Relaxed structures: NaLaOsH6

In NaLaOsH6, every La atom was replaced by Sc or Y. Each began in the structure of NaLaOsH6, and the atoms and the lattice relaxed within its symmetry.

NaLaOsH6 (F-43m), relaxed in PBEsol+D3(BJ) (our DFT code):
{"group": "F-43m", "cell": {"a": 7.164}, "sites": [["H", "24g", 0.0105, 0.25, 0.25], ["La", "4b", 0, 0, 0.5], ["Na", "4a", 0, 0, 0], ["Os", "4c", 0.25, 0.25, 0.25]]}

NaLaOsH6 (F-43m), relaxed in r2SCAN+rVV10+SOC (our DFT code):
{"group": "F-43m", "cell": {"a": 7.295}, "sites": [["H", "24g", 0.0149, 0.25, 0.25], ["La", "4b", 0, 0, 0.5], ["Na", "4a", 0, 0, 0], ["Os", "4c", 0.25, 0.25, 0.25]]}

NaScOsH6 (F-43m), relaxed in PBEsol (Quantum ESPRESSO):
{"group": "F-43m", "cell": {"a": 6.722}, "sites": [["H", "24g", 0.0041, 0.25, 0.75], ["Na", "4a", 0, 0, 0], ["Os", "4c", 0.25, 0.25, 0.25], ["Sc", "4b", 0, 0, 0.5]]}

NaScOsH6 (F-43m), relaxed in PBEsol+D3(BJ) (our DFT code):
{"group": "F-43m", "cell": {"a": 6.631}, "sites": [["H", "24g", 0.0071, 0.25, 0.75], ["Na", "4a", 0, 0, 0], ["Os", "4c", 0.25, 0.25, 0.25], ["Sc", "4b", 0, 0, 0.5]]}

NaScOsH6 (F-43m), relaxed in r2SCAN+rVV10+SOC (our DFT code):
{"group": "F-43m", "cell": {"a": 6.74}, "sites": [["H", "24g", 0.0022, 0.25, 0.75], ["Na", "4a", 0, 0, 0], ["Os", "4c", 0.25, 0.25, 0.25], ["Sc", "4b", 0, 0, 0.5]]}

NaScOsH6 (F-43m), relaxed in HSE06 (our DFT code):
{"group": "F-43m", "cell": {"a": 6.755}, "sites": [["H", "24g", 0.0018, 0.25, 0.75], ["Na", "4a", 0, 0, 0], ["Os", "4c", 0.25, 0.25, 0.25], ["Sc", "4b", 0, 0, 0.5]]}

NaYOsH6 (F-43m), relaxed in PBEsol (Quantum ESPRESSO):
{"group": "F-43m", "cell": {"a": 6.976}, "sites": [["H", "24g", 0.0044, 0.25, 0.25], ["Na", "4a", 0, 0, 0], ["Os", "4c", 0.25, 0.25, 0.25], ["Y", "4b", 0, 0, 0.5]]}

NaYOsH6 (F-43m), relaxed in PBEsol+D3(BJ) (our DFT code):
{"group": "F-43m", "cell": {"a": 6.888}, "sites": [["H", "24g", 0.0017, 0.25, 0.25], ["Na", "4a", 0, 0, 0], ["Os", "4c", 0.25, 0.25, 0.25], ["Y", "4b", 0, 0, 0.5]]}

NaYOsH6 (F-43m), relaxed in r2SCAN+rVV10+SOC (our DFT code):
{"group": "F-43m", "cell": {"a": 6.999}, "sites": [["H", "24g", 0.006, 0.25, 0.25], ["Na", "4a", 0, 0, 0], ["Os", "4c", 0.25, 0.25, 0.25], ["Y", "4b", 0, 0, 0.5]]}

NaYOsH6 (F-43m), relaxed in HSE06 (our DFT code):
{"group": "F-43m", "cell": {"a": 7.017}, "sites": [["H", "24g", 0.0065, 0.25, 0.25], ["Na", "4a", 0, 0, 0], ["Os", "4c", 0.25, 0.25, 0.25], ["Y", "4b", 0, 0, 0.5]]}

NaScOsH6 (F-43m), held on the lattice of NaLaOsH6, relaxed in r2SCAN (our DFT code):
{"group": "F-43m", "cell": {"a": 7.328}, "sites": [["H", "24g", 0.0155, 0.25, 0.25], ["Na", "4a", 0, 0, 0], ["Os", "4c", 0.25, 0.25, 0.25], ["Sc", "4b", 0, 0, 0.5]]}

NaScOsH6 (F-43m), held on the lattice of NaLaOsH6, relaxed in PBEsol (Quantum ESPRESSO):
{"group": "F-43m", "cell": {"a": 7.263}, "sites": [["H", "24g", 0.0127, 0.25, 0.25], ["Na", "4a", 0, 0, 0], ["Os", "4c", 0.25, 0.25, 0.25], ["Sc", "4b", 0, 0, 0.5]]}

NaScOsH6 (F-43m), held on the lattice of NaLaOsH6, relaxed in PBEsol+D3(BJ) (our DFT code):
{"group": "F-43m", "cell": {"a": 7.164}, "sites": [["H", "24g", 0.0098, 0.25, 0.25], ["Na", "4a", 0, 0, 0], ["Os", "4c", 0.25, 0.25, 0.25], ["Sc", "4b", 0, 0, 0.5]]}

NaScOsH6 (F-43m), held on the lattice of NaLaOsH6, relaxed in r2SCAN+rVV10+SOC (our DFT code):
{"group": "F-43m", "cell": {"a": 7.295}, "sites": [["H", "24g", 0.0143, 0.25, 0.25], ["Na", "4a", 0, 0, 0], ["Os", "4c", 0.25, 0.25, 0.25], ["Sc", "4b", 0, 0, 0.5]]}

NaScOsH6 (F-43m), held on the lattice of NaLaOsH6, relaxed in HSE06 (our DFT code):
{"group": "F-43m", "cell": {"a": 7.311}, "sites": [["H", "24g", 0.0148, 0.25, 0.25], ["Na", "4a", 0, 0, 0], ["Os", "4c", 0.25, 0.25, 0.25], ["Sc", "4b", 0, 0, 0.5]]}
